Relaxed structures from a DFT study of the aqueous equilibrium [Sb(HO2)(OH)5]⁻ + H2O2 ⇌ [Sb(HO2)2(OH)4]⁻ + H2O; ligand, in any protonation state: peroxide

They can include metastable forms and fragments. Learned potentials proposed many of the starting structures.

A dissolved species (6 H, 8 O and 1 Sb atoms, charge -1, singlet), relaxed in B3LYP-D4 in a continuum of water:
15
pbc="F F F"
Sb 0.472 0.357 -0.098
O -1.146 1.535 0.49
O -1.885 0.963 1.588
O -1.006 -0.74 -1.093
O -0.569 -2.08 -1.399
O 1.825 1.564 0.74
O 0.301 -0.783 1.552
O 1.907 -0.848 -0.792
O 0.576 1.644 -1.638
H -2.61 0.492 1.137
H -0.836 -2.584 -0.608
H 2.02 1.258 1.64
H -0.508 -0.494 2.014
H 1.472 -1.628 -1.182
H -0.013 1.345 -2.35

A dissolved species (6 H, 8 O and 1 Sb atoms, charge -1, singlet), relaxed in B3LYP-D4 in a continuum of water:
15
pbc="F F F"
Sb 0.029 -0.128 0.579
O -0.62 -0.892 -1.258
O -2.009 -0.593 -1.511
O 1.921 -0.394 -0.257
O 2.298 0.677 -1.146
O -1.851 0.014 1.241
O -0.054 1.764 -0.103
O 0.745 0.432 2.359
O 0.312 -1.991 1.275
H -1.967 0.259 -1.982
H 2.044 0.331 -2.021
H 0.828 1.399 2.383
H 0.023 -2.635 0.608
H -2.441 -0.145 0.481
H 0.745 1.902 -0.646

A dissolved species (6 H, 8 O and 1 Sb atoms, charge -1, singlet), relaxed in B3LYP-D4 in a continuum of water:
15
pbc="F F F"
Sb -0.383 -0.218 0.323
O -0.037 1.822 0.266
O 1.281 2.221 0.692
O 1.658 -0.582 0.107
O 2.21 0.219 -0.965
O -0.388 -0.308 -1.708
O -2.318 0.284 0.441
O -0.691 -2.191 0.456
O -0.193 -0.142 2.312
H 1.857 1.832 -0.004
H -0.808 0.483 -2.086
H 1.558 0.073 -1.689
H -2.758 0.129 -0.411
H -0.704 -2.591 -0.429
H -0.283 -1.03 2.695

A dissolved species (6 H, 8 O and 1 Sb atoms, charge -1, singlet), relaxed in B3LYP-D4 in a continuum of water:
15
pbc="F F F"
Sb -0.213 -0.046 0.14
O -0.517 -1.75 -0.996
O 0.713 -2.396 -1.387
O 0.044 1.655 1.293
O 0.43 2.804 0.509
O -0.235 -1.024 1.896
O 1.781 -0.27 0.11
O -2.224 0.003 0.257
O -0.242 1.037 -1.558
H 0.788 -3.122 -0.741
H 1.403 2.792 0.572
H -1.151 -1.161 2.186
H 1.982 -1.009 -0.493
H -2.573 0.539 -0.473
H 0.015 1.947 -1.316

A dissolved species with 12 outer waters (30 H, 20 O and 1 Sb atoms, charge -1, singlet), relaxed in B3LYP-D4 in a continuum of water:
51
pbc="F F F"
Sb -0.446 -0.73 -0.903
O -1.655 -1.545 -2.411
O -3.044 -1.649 -2.045
O 0.961 -0.579 -2.411
O 0.879 0.654 -3.149
O -1.92 -0.997 0.418
O -1.117 1.142 -1.317
O 0.801 -0.095 0.509
O 0.387 -2.538 -0.605
H -3.385 -0.73 -2.248
H 0.233 0.42 -3.879
H 0.596 0.805 0.872
H 0.077 -3.159 -1.285
H -2.692 -1.335 -0.078
H -0.513 1.51 -1.992
O -2.674 0.95 2.186
H -2.437 1.764 1.684
H -2.425 0.225 1.563
O -0.631 0.863 3.953
H -1.452 0.884 3.388
H -0.903 1.146 4.839
O -1.665 3.043 0.6
H -1.529 2.403 -0.137
H -0.811 2.985 1.081
O 0.97 -1.234 3.019
H 0.978 -0.882 2.097
H 0.396 -0.592 3.491
O 3.375 2.443 1.809
H 3.711 3.271 1.435
H 3.482 1.767 1.089
O -3.608 0.943 -2.391
H -2.699 1.127 -2.041
H -3.589 1.235 -3.315
O -1.059 -0.246 -4.733
H -1.718 0.44 -4.923
H -1.411 -0.727 -3.942
O 0.01 -3.591 1.929
H 0.281 -2.807 2.461
H 0.094 -3.264 1.002
O 0.639 2.268 1.9
H 1.615 2.409 1.954
H 0.351 1.878 2.754
O 3.444 0.469 -0.073
H 3.47 0.848 -0.981
H 2.507 0.19 0.056
O 3.47 1.512 -2.672
H 3.51 2.48 -2.683
H 2.56 1.293 -2.968
O 1.91 -5.54 2.252
H 1.21 -4.847 2.148
H 1.462 -6.278 2.691
